Relaxed surfaces of LaNbO4 (C2/c)

Miller indices refer to the conventional cell with roughly a = 7.4 Å, b = 11.6 Å, c = 5.2 Å, beta = 130.9°. A slab's termination, or an adsorbate's site, needn't be the most stable one. Unless it was free, the lattice is the bulk crystal's, which may come from another functional.

A (010) slab (4 La, 4 Nb and 16 O atoms), relaxed in r2SCAN:
24
Lattice="5.2409 0 0 -0.3343 5.5405 0 0 0 26.165" pbc="T T F"
O 4.912 1.071 7.882
O 2.615 4.469 7.882
La 1.143 2.77 8.752
Nb 3.931 0 8.979
O 2.69 1.272 9.78
O 4.837 4.269 9.78
O 0.159 1.345 10.606
O 2.127 4.196 10.606
Nb 1.31 0 11.369
La 3.764 2.77 11.701
O 2.51 0.817 12.523
O -0.224 4.724 12.523
O -0.057 1.953 13.642
O 2.343 3.587 13.642
La 3.931 0 14.464
Nb 1.143 2.77 14.796
O 2.294 1.425 15.559
O -0.008 4.115 15.559
O 5.004 1.498 16.385
O 2.523 4.042 16.385
Nb 3.764 2.77 17.186
La 1.31 0 17.413
O 2.782 1.699 18.283
O 4.745 3.842 18.283

A (24-1) slab (10 La, 10 Nb and 40 O atoms), relaxed in r2SCAN:
60
Lattice="7.8601 0 0 3.505 9.3816 0 0 0 29.1158" pbc="T T F"
O 6.336 0.183 7.991
Nb 5.293 0.137 9.428
La 4.458 9.332 9.392
O 3.326 0.701 9.509
O 5.365 2.481 9.704
O 8.622 7.712 9.698
O 8.668 2.334 9.833
O 4.614 7.03 9.999
O 7.119 4.766 10.43
La 3.083 2.899 10.491
O 6.844 0.449 10.593
Nb 6.977 2.969 10.553
La 8.475 6.387 11.607
O 4.314 4.657 11.73
Nb 4.608 6.505 11.739
O 4.972 9.138 11.788
O 8.226 8.765 12.243
O 6.596 2.602 12.346
O 9.183 4.004 12.27
O 2.961 7.15 12.357
O 3.395 1.853 12.544
O 6.301 6.889 12.607
Nb 3.056 0.014 12.777
La 6.992 0.198 12.927
La 4.881 3.44 13.92
Nb 8.82 3.577 14.036
O 0.776 1.72 14.096
O 8.973 6.127 14.189
O 4.456 5.813 14.465
O 6.249 8.959 14.542
O 5.328 1.076 14.574
O 7.122 4.221 14.651
O 2.604 3.908 14.926
O 10.802 8.315 15.02
Nb 2.758 6.458 15.08
La 6.697 6.595 15.196
La 1.08 0.455 16.189
Nb 5.016 0.639 16.338
O 5.277 3.146 16.509
O 8.182 8.182 16.572
O 8.617 2.885 16.759
O 2.395 6.031 16.846
O 4.982 7.433 16.77
O 3.351 1.269 16.872
O 6.606 0.897 17.328
Nb 6.97 3.53 17.377
O 7.264 5.378 17.386
La 3.102 3.647 17.509
O 1.229 0.204 18.523
Nb 4.601 7.066 18.563
La 8.495 7.135 18.624
O 4.459 5.269 18.686
O 6.964 3.005 19.117
O 2.909 7.701 19.283
O 2.956 2.322 19.418
O 6.213 7.554 19.412
O 8.252 9.333 19.607
Nb 2.779 0.516 19.687
La 7.119 0.703 19.724
O 1.737 0.47 21.125

A (010) slab (12 La, 12 Nb and 48 O atoms), relaxed in r2SCAN:
72
Lattice="5.5505 0 0 0.9471 15.6943 0 0 0 26.165" pbc="T T F"
O 4.196 1.704 7.881
O 0.98 4.846 7.881
O 4.512 6.936 7.881
O 1.295 10.077 7.881
O 4.828 12.167 7.881
O 1.611 15.309 7.881
La 2.59 3.276 8.752
La 2.905 8.507 8.752
La 3.221 13.739 8.752
Nb 5.207 0.66 8.978
Nb 5.522 5.891 8.978
Nb 5.838 11.123 8.978
O 1.002 1.819 9.778
O 4.177 4.732 9.782
O 1.318 7.05 9.778
O 4.493 9.963 9.782
O 1.634 12.282 9.778
O 4.809 15.195 9.782
O 3.953 2.21 10.605
O 1.226 4.342 10.606
O 4.268 7.441 10.605
O 1.542 9.574 10.606
O 4.584 12.673 10.605
O 1.858 14.805 10.606
Nb 5.364 3.276 11.371
Nb 5.68 8.508 11.371
Nb 5.996 13.739 11.371
La 2.432 0.661 11.699
La 2.748 5.892 11.699
La 3.063 11.124 11.699
O 0.557 2.027 12.523
O 4.621 4.521 12.526
O 0.872 7.258 12.523
O 4.937 9.753 12.526
O 1.188 12.49 12.523
O 5.252 14.984 12.526
O 3.332 2.027 13.642
O 1.846 4.521 13.638
O 3.648 7.258 13.642
O 2.161 9.753 13.638
O 3.963 12.49 13.642
O 2.477 14.984 13.638
La 5.207 0.661 14.465
La 5.523 5.892 14.465
La 5.838 11.124 14.465
Nb 2.589 3.276 14.794
Nb 2.905 8.508 14.794
Nb 3.22 13.739 14.794
O 1.178 2.21 15.559
O 4.001 4.342 15.558
O 1.493 7.441 15.559
O 4.317 9.574 15.558
O 1.809 12.673 15.559
O 4.633 14.805 15.558
O 3.778 1.819 16.386
O 1.402 4.732 16.382
O 4.093 7.05 16.386
O 1.718 9.963 16.382
O 4.409 12.282 16.386
O 2.033 15.195 16.382
Nb 2.431 0.66 17.187
Nb 2.747 5.891 17.187
Nb 3.063 11.123 17.187
La 5.365 3.276 17.412
La 5.681 8.507 17.412
La 5.996 13.739 17.412
O 1.421 1.704 18.283
O 3.755 4.846 18.283
O 1.737 6.936 18.283
O 4.071 10.077 18.283
O 2.052 12.167 18.283
O 4.386 15.309 18.283
